Relaxed structures from a DFT study of interstitial O in amorphous InGaZnO4 (cooled at 270 K/ps)

They can include metastable forms and reference structures, such as a clean host or a free molecule. Learned potentials proposed many of the starting structures, and made any amorphous part.

A periodic cell (24 Ga, 24 In, 96 O and 24 Zn atoms), relaxed in HSE06:
168
Lattice="12.9055 0 0 0 12.9055 0 0 0 12.9055" pbc="T T T"
Zn 11.791 2.07 0.099
Ga 3.944 2.814 0.244
O 6.13 9.709 0.205
O 0.459 0.931 0.439
In 10.083 7.485 0.43
O 3.046 9.944 0.648
In 3.829 6.222 0.743
Zn 1.457 11.273 0.742
O 5.537 12.526 0.824
O 10.693 5.562 0.886
In 0.449 6.987 0.931
O 1.067 4.993 1.144
O 12.828 10.244 1.084
O 8.004 4.092 1.199
O 9.146 11.264 1.17
O 8.434 8.489 1.335
O 5.516 2.876 1.421
In 9.739 0.337 1.502
O 10.657 2.44 1.751
Zn 9.787 4.166 1.805
O 3.004 2.299 1.878
Ga 1.405 1.266 1.991
O 11.642 7.832 1.967
O 4.583 7.806 2.128
In 6.494 8.681 2.083
Ga 3.125 8.971 2.187
O 1.928 12.443 2.212
Ga 6.809 3.772 2.445
O 1.649 7.925 2.436
Zn 6.591 12.028 2.43
O 3.717 5.26 2.585
Zn 9.087 10.01 2.678
O 8.09 0.33 2.821
Zn 12.412 9.495 2.836
In 1.931 4.212 2.881
O 0.598 2.555 3.019
O 11.213 0.182 3.105
In 4.725 1.837 3.105
Zn 10.745 6.616 3.2
O 7.134 10.294 3.264
O 6.46 5.202 3.509
O 9.485 5.132 3.612
O 3.614 10.045 3.581
O 4.956 12.759 3.637
In 11.539 2.233 3.665
O 10.721 10.175 3.822
O 6.794 2.56 3.877
In 2.962 11.951 3.868
In 4.66 6.49 3.973
O 6.515 7.63 4.038
Ga 7.956 6.251 4.138
O 9.164 7.7 4.067
Ga 8.052 1.234 4.392
In 1.338 7.459 4.433
Ga 11.095 11.884 4.458
O 1.644 5.426 4.564
O 12.111 7.093 4.625
O 0.775 9.437 4.57
O 9.57 2.265 4.698
O 4.231 2.998 4.71
O 2.252 0.738 4.761
O 11.736 4.102 5.158
O 3.365 7.813 5.213
In 6.01 3.948 5.414
In 6.931 9.132 5.4
O 12.743 11.846 5.367
Zn 5.654 12.199 5.388
In 10.319 8.584 5.477
Ga 3.704 9.587 5.456
In 9.608 4.171 5.647
O 12.358 1.682 5.701
O 7.247 0.304 5.792
Ga 0.782 0.439 5.785
O 7.838 5.293 5.798
O 5.34 10.35 5.827
O 10.007 12.614 5.752
O 4.727 5.532 5.86
Ga 11.981 5.816 5.885
Zn 3.338 1.88 5.99
O 2.659 11.049 5.972
Zn 2.709 4.898 6.117
O 8.679 9.82 6.134
Ga 0.344 10.25 6.173
Zn 10.463 1.409 6.451
O 1.958 3.114 6.524
Ga 0.111 3.287 6.557
O 11.683 9.382 6.65
O 10.389 6.414 6.672
O 4.566 0.376 6.829
O 6.592 2.784 6.967
O 0.205 5.109 7.119
O 6.483 7.781 7.069
In 8.851 11.617 7.117
O 10.121 3.047 7.319
Ga 3.148 12.166 7.399
O 1.614 0.337 7.455
Ga 6.35 1.012 7.517
Zn 8.053 6.317 7.461
In 4.572 6.956 7.563
O 2.89 5.822 7.821
O 3.568 8.833 7.937
O 0.7 10.362 8.04
O 7.348 12.464 8.259
O 12.812 2.634 8.354
Zn 10.786 6.922 8.51
Zn 1.73 8.656 8.525
Zn 11.531 10.002 8.494
O 10.282 11.432 8.561
O 8.657 7.745 8.656
Ga 1.371 1.634 8.814
Zn 6.686 3.598 8.757
O 8.043 4.932 8.833
O 0.44 7.328 8.799
Ga 0.436 5.538 8.914
Ga 6.94 8.341 8.943
Zn 3.058 4.321 8.983
O 6.183 10.098 8.964
O 3.05 2.279 9.109
O 3.28 11.434 9.058
In 10.915 3.157 9.223
Ga 4.35 9.93 9.205
O 6.117 1.686 9.271
O 11.53 5.248 9.486
O 5.545 7.218 9.534
O 4.885 4.149 9.613
O 11.101 8.482 9.579
O 10.117 1.317 9.744
Ga 6.999 11.589 9.836
In 1.195 11.315 10.016
Ga 4.615 2.323 10.081
O 1.543 4.764 10.11
O 0.904 0.5 10.19
In 10.437 12.326 10.44
Zn 12.74 8.077 10.544
Zn 9.402 8.255 10.479
O 1.426 9.301 10.51
Ga 8.457 5.099 10.613
Zn 5.385 5.608 10.83
O 7.461 8.781 10.927
O 12.121 11.188 10.884
O 8.473 11.532 10.943
O 9.715 3.737 10.979
O 4.329 9.478 11.039
O 5.72 12.132 11.057
O 6.917 4.537 11.344
Zn 9.259 1.837 11.407
O 9.435 6.463 11.389
In 11.212 5.174 11.729
Ga 5.813 8.44 11.663
Ga 1.581 0.764 11.884
O 5.021 1.942 11.853
O 12.431 3.509 11.896
Zn 2.628 8.768 11.879
O 2.446 2.327 12.043
O 2.39 11.989 12.003
In 1.5 4.225 12.098
O 12.242 7.03 12.072
O 10.118 9.217 12.171
Ga 6.212 0.546 12.265
O 5.326 6.859 12.35
O 10.499 0.644 12.462
O 7.743 1.45 12.496
O 3.644 4.513 12.512
Zn 11.683 10.282 12.521
In 4.455 11.153 12.526
In 8.253 10.166 12.563
Zn 7.042 3.248 12.671
O 2.244 7.154 12.714

A periodic cell (24 Ga, 24 In, 97 O and 24 Zn atoms, charge -1, net moment 1 μB), relaxed in r2SCAN:
169
Lattice="12.9055 0 0 0 12.9055 0 0 0 12.9055" pbc="T T T"
Zn 11.767 1.979 0.058
Ga 3.905 2.892 0.137
O 6.038 9.755 0.249
O 0.458 0.883 0.441
In 9.768 7.301 0.405
O 2.44 7.557 0.502
O 10.735 5.475 0.703
O 2.927 10.13 0.744
Zn 1.328 11.395 0.743
In 3.935 6.181 0.786
O 5.509 12.607 0.833
In 0.37 6.986 0.854
O 8.049 4.153 1.135
O 1.133 5.034 1.141
O 12.512 10.678 1.083
O 9.103 11.103 1.25
O 5.536 2.929 1.309
O 8.261 8.367 1.348
In 9.789 0.164 1.488
O 10.659 2.36 1.71
Zn 9.851 4.115 1.736
O 3.028 2.335 1.797
O 11.436 7.745 1.777
Ga 1.451 1.273 1.973
In 6.337 8.689 2.109
Ga 2.851 8.865 2.096
O 4.457 7.82 2.248
O 2.039 12.482 2.169
Ga 6.848 3.757 2.372
Zn 6.603 11.97 2.39
Zn 12.204 9.408 2.479
O 3.829 5.164 2.59
O 1.1 8.31 2.672
O 8.113 0.253 2.761
In 1.988 4.19 2.844
Zn 9.033 9.814 2.751
In 4.764 1.745 2.953
O 0.609 2.562 2.973
O 11.25 0.075 3.093
Zn 10.772 6.633 3.207
O 7.087 10.259 3.281
O 6.525 5.142 3.505
O 9.54 5.113 3.539
In 11.566 2.144 3.61
O 5.006 12.681 3.602
O 3.158 9.84 3.705
O 6.843 2.49 3.767
O 10.805 10.049 3.785
In 3.015 11.86 3.854
In 4.712 6.434 4.002
O 6.559 7.577 4.025
O 9.221 7.712 4.005
Ga 8.002 6.253 4.098
Ga 8.057 1.153 4.327
Ga 11.189 11.752 4.437
O 1.694 5.43 4.508
O 2.29 0.751 4.638
O 9.6 2.145 4.648
O 4.292 2.911 4.587
O 12.129 7.149 4.629
In 1.399 7.468 4.572
O 11.714 4.074 5.121
O 0.038 11.656 5.181
In 6.056 3.854 5.337
O 3.584 7.663 5.301
In 6.804 9.125 5.403
Zn 5.649 12.131 5.391
In 10.307 8.554 5.542
O 12.415 1.589 5.605
In 9.575 4.051 5.58
O 7.319 0.189 5.744
Ga 0.871 0.343 5.697
Ga 3.43 9.502 5.702
O 7.932 5.324 5.776
Ga 11.953 5.802 5.844
O 5.19 10.311 5.753
O 10.206 12.463 5.829
Zn 3.363 1.861 5.887
O 4.765 5.372 5.889
O 8.623 9.803 6.014
O 2.718 11.24 6
Zn 2.741 4.886 6.069
O 1.447 8.895 6.059
Zn 10.519 1.317 6.413
O 2 3.11 6.445
Ga 0.303 10.282 6.406
Ga 0.141 3.237 6.456
O 10.453 6.549 6.718
O 11.544 9.574 6.718
O 4.651 0.437 6.799
O 6.797 2.729 6.867
O 0.231 5.076 7.016
O 6.497 7.754 7.057
In 8.85 11.537 7.097
O 10.11 2.942 7.26
O 1.636 0.376 7.401
Zn 8.184 6.413 7.426
In 4.552 6.961 7.448
Ga 3.225 12.27 7.438
Ga 6.432 0.989 7.48
O 2.846 5.837 7.781
O 3.579 8.897 7.83
O 12.803 2.571 8.229
O 0.572 10.488 8.211
O 7.333 12.413 8.246
Zn 1.664 8.598 8.259
Zn 11.117 6.968 8.503
Zn 6.735 3.621 8.636
O 8.052 4.986 8.749
O 0.401 7.24 8.749
O 8.629 7.883 8.653
Zn 11.53 10.012 8.718
O 10.063 11.23 8.708
Ga 1.39 1.655 8.779
Zn 3.135 4.248 8.811
Ga 0.508 5.426 8.829
O 3.144 2.175 8.977
Ga 6.874 8.341 8.961
O 6.098 10.086 8.992
O 3.3 11.492 9.078
O 6.214 1.731 9.215
In 10.941 3.065 9.164
Ga 4.242 9.9 9.254
O 11.566 5.144 9.37
O 4.931 4.147 9.511
O 5.446 7.225 9.496
O 10.096 1.249 9.71
O 11.244 8.397 9.754
Ga 6.942 11.565 9.842
O 1.562 4.443 9.897
Ga 4.671 2.314 9.996
In 1.237 11.308 10.053
O 0.867 0.542 10.152
O 1.678 9.214 10.28
Zn 9.411 8.249 10.415
Ga 8.452 5.081 10.53
In 10.368 12.27 10.493
Zn 0.087 7.936 10.623
Zn 5.357 5.637 10.763
O 12.095 11.125 10.781
O 9.67 3.685 10.883
O 7.39 8.74 10.964
O 8.363 11.56 11.034
O 5.649 12.176 11.037
O 4.259 9.508 11.102
O 6.904 4.596 11.306
O 9.482 6.42 11.301
Zn 9.227 1.806 11.357
In 11.242 5.063 11.584
O 0.125 6.232 11.721
Ga 5.723 8.481 11.699
Ga 1.539 0.834 11.836
O 4.996 1.974 11.787
O 12.395 3.324 11.773
O 2.388 2.404 12
In 1.384 4.324 11.989
Zn 2.356 8.912 12.04
O 2.32 12.026 11.953
Ga 6.191 0.573 12.238
O 10.005 9.082 12.171
Zn 11.681 10.056 12.346
O 10.456 0.559 12.433
O 3.602 4.609 12.391
O 5.367 6.85 12.359
O 7.721 1.487 12.462
O 0.194 8.741 12.467
In 4.378 11.207 12.543
Zn 7.045 3.289 12.613
In 8.188 10.108 12.58

A periodic cell (24 Ga, 24 In, 97 O and 24 Zn atoms, charge -1, net moment 1 μB), relaxed in HSE06:
169
Lattice="12.9055 0 0 0 12.9055 0 0 0 12.9055" pbc="T T T"
Zn 11.776 1.976 0.065
Ga 3.887 2.882 0.156
O 6.062 9.739 0.241
O 0.465 0.871 0.432
In 9.768 7.297 0.411
O 2.462 7.56 0.51
O 10.679 5.468 0.694
Zn 1.362 11.388 0.733
In 3.948 6.185 0.789
O 2.967 10.136 0.751
O 5.517 12.58 0.804
In 0.394 7.014 0.865
O 12.538 10.626 1.055
O 8.03 4.114 1.159
O 1.109 5.056 1.153
O 9.089 11.127 1.213
O 5.516 2.914 1.336
O 8.279 8.364 1.361
In 9.784 0.175 1.482
O 10.662 2.353 1.723
Zn 9.836 4.105 1.74
O 3.019 2.325 1.818
O 11.448 7.712 1.779
Ga 1.441 1.274 1.967
In 6.36 8.689 2.108
Ga 2.876 8.862 2.094
O 4.487 7.824 2.244
O 1.982 12.474 2.198
Ga 6.831 3.743 2.393
Zn 6.605 11.981 2.372
Zn 12.209 9.373 2.481
O 3.811 5.186 2.594
O 1.129 8.304 2.686
Zn 9.031 9.854 2.721
O 8.115 0.265 2.75
In 1.968 4.21 2.833
In 4.744 1.764 2.984
O 0.601 2.567 2.961
O 11.244 0.063 3.083
Zn 10.779 6.62 3.227
O 7.089 10.264 3.26
O 6.526 5.134 3.522
O 9.538 5.097 3.545
In 11.572 2.119 3.602
O 4.992 12.698 3.589
O 3.178 9.859 3.684
O 6.841 2.489 3.789
O 10.799 10.051 3.764
In 3.015 11.868 3.839
In 4.725 6.435 3.997
O 6.576 7.572 4.021
O 9.234 7.677 4.04
Ga 8.01 6.235 4.114
Ga 8.056 1.149 4.323
Ga 11.187 11.746 4.431
O 1.697 5.423 4.507
O 2.289 0.742 4.64
O 9.606 2.134 4.638
O 4.305 2.908 4.619
O 12.144 7.129 4.639
In 1.4 7.45 4.572
O 11.711 4.077 5.143
O 0.026 11.659 5.194
O 3.584 7.663 5.274
In 6.058 3.856 5.352
In 6.801 9.105 5.408
Zn 5.642 12.126 5.377
O 12.419 1.588 5.601
In 9.586 4.03 5.56
In 10.291 8.553 5.551
O 7.311 0.186 5.733
Ga 0.87 0.339 5.693
Ga 3.43 9.502 5.652
O 5.195 10.295 5.727
O 7.955 5.299 5.784
O 10.184 12.461 5.801
Zn 3.351 1.851 5.893
O 4.779 5.384 5.874
Ga 11.951 5.802 5.866
O 1.457 8.903 6.022
O 8.608 9.8 6.016
O 2.731 11.237 5.976
Zn 2.751 4.873 6.064
Zn 10.531 1.31 6.4
O 1.991 3.104 6.44
Ga 0.307 10.269 6.395
Ga 0.141 3.238 6.463
O 10.467 6.573 6.732
O 11.546 9.571 6.693
O 4.645 0.416 6.802
O 6.764 2.72 6.877
O 0.229 5.069 7.03
O 6.486 7.748 7.05
In 8.839 11.543 7.073
O 10.107 2.937 7.25
O 1.646 0.371 7.39
Zn 8.204 6.386 7.442
In 4.548 6.968 7.435
Ga 3.222 12.246 7.427
Ga 6.411 0.979 7.48
O 2.874 5.822 7.77
O 3.574 8.881 7.843
O 12.806 2.575 8.238
O 0.574 10.485 8.198
O 7.33 12.406 8.23
Zn 1.661 8.607 8.277
Zn 11.162 6.991 8.506
Zn 6.726 3.604 8.646
O 8.615 7.877 8.646
O 0.386 7.244 8.714
Zn 11.518 10.034 8.689
O 10.085 11.29 8.657
Ga 1.386 1.638 8.769
O 8.045 4.967 8.767
Ga 0.505 5.438 8.836
Zn 3.132 4.276 8.864
Ga 6.869 8.336 8.944
O 3.114 2.206 9.009
O 6.099 10.079 8.989
In 10.93 3.085 9.143
O 3.294 11.471 9.063
O 6.182 1.711 9.214
Ga 4.247 9.889 9.249
O 11.574 5.145 9.383
O 4.935 4.138 9.537
O 5.452 7.222 9.479
O 10.119 1.27 9.713
O 11.236 8.436 9.753
Ga 6.947 11.559 9.827
O 1.574 4.535 9.95
Ga 4.656 2.312 10.003
In 1.231 11.299 10.046
O 0.891 0.524 10.145
O 1.649 9.221 10.302
Zn 9.404 8.228 10.409
Ga 8.467 5.074 10.538
In 10.362 12.29 10.459
Zn 0.062 7.96 10.623
Zn 5.397 5.65 10.745
O 12.081 11.156 10.763
O 9.694 3.693 10.876
O 7.389 8.739 10.959
O 8.385 11.53 10.994
O 5.664 12.162 11.029
O 4.268 9.5 11.097
O 6.924 4.607 11.324
O 9.487 6.419 11.3
Zn 9.239 1.82 11.358
In 11.25 5.076 11.598
Ga 5.732 8.476 11.697
Ga 1.549 0.825 11.83
O 4.965 1.964 11.794
O 12.402 3.357 11.821
O 0.079 6.302 11.761
O 2.331 12.02 11.946
O 2.366 2.405 12.028
In 1.375 4.337 12.019
Zn 2.368 8.925 12.048
Ga 6.174 0.575 12.223
O 9.997 9.065 12.182
O 5.356 6.848 12.349
Zn 11.658 10.049 12.283
O 10.445 0.57 12.436
O 7.697 1.496 12.41
O 3.571 4.599 12.445
In 4.401 11.19 12.529
Zn 7.032 3.29 12.625
O 0.262 8.853 12.6
In 8.192 10.107 12.557

A periodic cell (24 Ga, 24 In, 97 O and 24 Zn atoms, charge -2), relaxed in r2SCAN:
169
Lattice="12.9055 0 0 0 12.9055 0 0 0 12.9055" pbc="T T T"
Zn 11.786 1.966 0.075
Ga 3.976 2.894 0.151
O 5.999 9.713 0.23
In 10.108 7.544 0.279
O 2.286 7.595 0.445
O 0.501 0.91 0.456
O 10.954 5.563 0.659
O 2.94 10.118 0.729
In 3.767 6.186 0.764
In 0.275 6.822 0.805
Zn 1.325 11.395 0.759
O 5.591 12.575 0.817
O 8.137 4.114 1.141
O 1.262 4.993 1.123
O 12.527 10.697 1.079
O 5.593 2.943 1.327
O 8.366 8.39 1.311
O 8.806 11.216 1.301
In 9.764 0.194 1.504
O 10.698 2.433 1.704
Zn 9.954 4.245 1.67
O 3.082 2.333 1.796
Ga 1.502 1.276 1.984
O 11.418 7.751 1.986
In 6.382 8.628 2.061
Ga 2.833 8.89 2.11
O 2.124 12.493 2.142
O 4.426 7.826 2.199
Zn 6.775 11.916 2.315
Ga 6.926 3.762 2.379
Zn 12.248 9.43 2.449
O 3.832 5.174 2.574
O 1.124 8.3 2.688
Zn 9.039 9.794 2.72
O 8.114 0.351 2.785
In 2.029 4.162 2.873
In 4.83 1.739 2.952
O 0.642 2.553 2.984
O 11.209 0.103 3.108
Zn 10.711 6.653 3.317
O 7.075 10.201 3.292
O 6.523 5.147 3.488
In 11.571 2.171 3.601
O 9.523 5.118 3.559
O 5.045 12.682 3.597
O 3.164 9.867 3.712
O 6.857 2.527 3.803
O 10.762 10.075 3.777
In 3.057 11.888 3.859
In 4.682 6.455 3.978
O 6.524 7.57 3.998
Ga 7.97 6.245 4.122
O 9.156 7.713 4.112
Ga 8.069 1.197 4.368
Ga 11.17 11.763 4.443
O 1.693 5.433 4.513
O 2.287 0.76 4.638
O 4.278 2.92 4.561
In 1.377 7.475 4.578
O 9.616 2.176 4.673
O 12.124 7.178 4.72
O 11.717 4.078 5.134
O 0.029 11.671 5.18
In 6.033 3.879 5.334
O 3.578 7.678 5.312
In 6.796 9.133 5.367
Zn 5.667 12.127 5.383
O 12.422 1.596 5.57
In 9.58 4.079 5.613
In 10.295 8.582 5.578
Ga 0.874 0.347 5.708
Ga 3.405 9.523 5.692
O 7.32 0.217 5.756
O 7.895 5.313 5.797
O 5.178 10.315 5.77
Zn 3.375 1.865 5.876
O 4.732 5.389 5.869
Ga 11.97 5.794 5.882
O 10.214 12.479 5.86
O 1.447 8.916 6.048
O 8.598 9.82 6.038
O 2.707 11.267 6.013
Zn 2.716 4.901 6.083
Zn 10.542 1.342 6.418
Ga 0.317 10.3 6.406
O 2.019 3.105 6.489
Ga 0.146 3.222 6.455
O 10.43 6.487 6.729
O 11.53 9.651 6.707
O 4.657 0.441 6.786
O 6.749 2.757 6.88
O 0.264 5.052 7.022
O 6.458 7.766 7.037
In 8.855 11.545 7.115
O 10.066 2.941 7.289
O 1.619 0.408 7.416
Zn 8.165 6.412 7.439
In 4.523 6.979 7.441
Ga 3.208 12.321 7.449
Ga 6.428 1.006 7.472
O 2.866 5.795 7.827
O 3.522 8.893 7.873
O 12.742 2.47 8.167
O 0.59 10.464 8.224
O 7.311 12.415 8.223
Zn 1.622 8.622 8.348
Zn 11.13 6.88 8.504
O 8.588 7.899 8.629
Zn 6.78 3.621 8.661
Zn 3.214 4.149 8.737
Zn 11.525 10.031 8.72
Ga 1.413 1.748 8.806
O 8.069 5.004 8.794
Ga 0.588 5.372 8.849
O 0.455 7.179 8.771
O 10.001 11.189 8.767
O 3.247 2.054 8.934
Ga 6.841 8.349 8.945
O 6.08 10.11 8.965
O 3.276 11.506 9.075
O 6.278 1.723 9.233
In 10.951 3.029 9.179
Ga 4.242 9.937 9.221
O 11.613 5.092 9.342
O 4.967 4.113 9.54
O 5.423 7.224 9.494
O 11.217 8.375 9.636
O 1.546 4.098 9.722
O 10.1 1.226 9.752
Ga 6.894 11.604 9.82
Ga 4.719 2.271 10.016
In 1.224 11.342 10.06
O 0.898 0.582 10.154
Zn 9.409 8.316 10.36
O 1.502 9.242 10.445
In 10.317 12.233 10.547
Ga 8.496 5.143 10.575
Zn 12.892 7.854 10.645
Zn 5.332 5.615 10.79
O 12.095 11.14 10.76
O 9.692 3.712 10.906
O 7.335 8.751 10.924
O 5.588 12.21 11.013
O 4.233 9.527 11.068
O 8.258 11.675 11.063
O 9.589 6.474 11.277
Zn 9.268 1.829 11.392
O 6.945 4.699 11.379
In 11.339 5.052 11.542
O 0.367 5.994 11.566
O 12.412 3.237 11.72
Ga 5.685 8.458 11.654
Ga 1.56 0.825 11.845
O 5.09 1.993 11.807
In 1.444 4.206 11.897
O 2.492 2.35 11.98
Zn 2.5 8.884 11.986
O 9.902 9.347 12.019
O 2.331 12.022 11.959
Ga 6.261 0.552 12.225
O 5.213 6.874 12.337
Zn 11.765 10.056 12.334
O 3.647 4.586 12.352
O 12.193 8.156 12.445
O 10.467 0.536 12.47
O 7.761 1.506 12.488
Zn 7.081 3.311 12.606
In 8.09 10.151 12.559
In 4.376 11.233 12.558

A periodic cell (24 Ga, 24 In, 97 O and 24 Zn atoms, charge -2), relaxed in HSE06:
169
Lattice="12.9055 0 0 0 12.9055 0 0 0 12.9055" pbc="T T T"
Zn 11.789 1.957 0.089
Ga 3.945 2.895 0.167
O 6.028 9.709 0.231
In 10.114 7.539 0.289
O 0.502 0.898 0.456
O 2.3 7.583 0.451
O 10.886 5.564 0.651
O 2.954 10.115 0.723
In 3.8 6.202 0.76
In 0.283 6.839 0.793
Zn 1.334 11.404 0.768
O 5.59 12.554 0.797
O 1.174 4.99 1.142
O 12.541 10.687 1.082
O 8.12 4.084 1.156
O 5.571 2.935 1.342
O 8.384 8.389 1.329
O 8.788 11.236 1.284
In 9.778 0.192 1.516
O 10.706 2.43 1.726
Zn 9.936 4.234 1.683
O 3.069 2.346 1.819
Ga 1.496 1.288 1.979
O 11.45 7.725 1.983
In 6.41 8.639 2.067
Ga 2.859 8.892 2.107
O 4.462 7.84 2.185
O 2.11 12.507 2.154
Zn 6.804 11.923 2.282
Ga 6.908 3.751 2.388
Zn 12.263 9.415 2.445
O 3.793 5.215 2.576
O 1.16 8.309 2.7
Zn 9.044 9.815 2.706
O 8.128 0.364 2.779
In 1.99 4.195 2.858
In 4.808 1.765 2.977
O 0.636 2.555 2.988
O 11.209 0.097 3.116
Zn 10.726 6.652 3.33
O 7.085 10.209 3.286
O 6.526 5.145 3.489
In 11.578 2.155 3.606
O 9.53 5.113 3.562
O 5.027 12.713 3.593
O 3.197 9.896 3.683
O 6.857 2.53 3.812
O 10.759 10.077 3.768
In 3.062 11.906 3.845
In 4.703 6.46 3.965
O 6.546 7.569 3.991
Ga 7.983 6.23 4.127
O 9.171 7.69 4.138
Ga 8.067 1.199 4.365
Ga 11.17 11.754 4.448
O 1.685 5.429 4.517
O 2.281 0.753 4.645
O 4.296 2.918 4.595
In 1.379 7.462 4.571
O 9.619 2.172 4.673
O 12.141 7.162 4.727
O 11.717 4.082 5.158
O 0.019 11.67 5.201
In 6.041 3.882 5.341
O 3.587 7.684 5.276
In 6.804 9.125 5.363
Zn 5.664 12.128 5.366
O 12.426 1.6 5.582
In 9.594 4.066 5.606
In 10.286 8.579 5.587
Ga 3.414 9.527 5.63
O 7.311 0.223 5.747
Ga 0.869 0.343 5.706
O 5.19 10.304 5.743
O 7.917 5.29 5.793
O 4.758 5.405 5.842
O 10.194 12.476 5.843
Zn 3.364 1.858 5.882
Ga 11.972 5.796 5.901
O 1.466 8.921 6.011
O 8.594 9.816 6.046
O 2.723 11.26 5.988
Zn 2.738 4.893 6.067
Zn 10.549 1.337 6.409
Ga 0.328 10.283 6.402
O 2.015 3.107 6.482
Ga 0.153 3.229 6.471
O 10.441 6.507 6.735
O 11.544 9.632 6.686
O 4.65 0.423 6.794
O 6.722 2.75 6.884
O 0.255 5.053 7.046
O 6.464 7.768 7.022
In 8.853 11.545 7.105
O 10.076 2.939 7.287
O 1.628 0.388 7.406
Zn 8.156 6.396 7.445
In 4.531 6.993 7.416
Ga 3.21 12.287 7.436
Ga 6.412 0.997 7.468
O 2.905 5.796 7.794
O 3.527 8.875 7.891
O 12.764 2.486 8.192
O 0.594 10.45 8.22
O 7.319 12.414 8.213
Zn 1.633 8.614 8.365
Zn 11.121 6.884 8.518
O 8.581 7.889 8.63
Zn 6.761 3.608 8.659
Zn 11.52 10.027 8.694
O 10.044 11.24 8.721
Ga 1.411 1.699 8.794
Zn 3.196 4.184 8.773
O 8.05 4.992 8.798
O 0.449 7.181 8.781
Ga 0.553 5.377 8.873
Ga 6.844 8.353 8.936
O 3.211 2.085 8.959
O 6.084 10.11 8.964
O 3.271 11.484 9.065
O 6.242 1.708 9.226
In 10.948 3.034 9.171
Ga 4.25 9.926 9.223
O 11.595 5.089 9.356
O 5.437 7.221 9.458
O 4.96 4.109 9.554
O 11.206 8.389 9.635
O 10.132 1.232 9.761
O 1.556 4.183 9.773
Ga 6.903 11.604 9.811
Ga 4.699 2.276 10.015
In 1.217 11.322 10.064
O 0.911 0.552 10.155
Zn 9.402 8.301 10.371
O 1.501 9.243 10.46
In 10.331 12.241 10.521
Ga 8.503 5.137 10.569
Zn 5.375 5.645 10.744
Zn 12.877 7.859 10.65
O 12.091 11.155 10.772
O 9.692 3.708 10.892
O 7.336 8.755 10.919
O 8.293 11.64 11.022
O 5.607 12.194 11.014
O 4.249 9.523 11.071
O 9.588 6.467 11.269
Zn 9.271 1.825 11.389
O 6.954 4.716 11.384
In 11.32 5.043 11.561
O 0.327 5.997 11.593
O 12.398 3.248 11.746
Ga 5.702 8.469 11.669
Ga 1.563 0.815 11.844
O 5.034 1.982 11.809
In 1.417 4.219 11.925
O 2.45 2.358 12.014
Zn 2.515 8.88 11.992
O 9.897 9.327 12.043
O 2.34 12.019 11.958
Ga 6.223 0.566 12.217
O 5.205 6.877 12.307
Zn 11.759 10.063 12.34
O 7.72 1.522 12.424
O 3.594 4.586 12.41
O 10.447 0.541 12.485
O 12.193 8.167 12.454
In 8.102 10.16 12.544
In 4.382 11.224 12.55
Zn 7.07 3.324 12.609
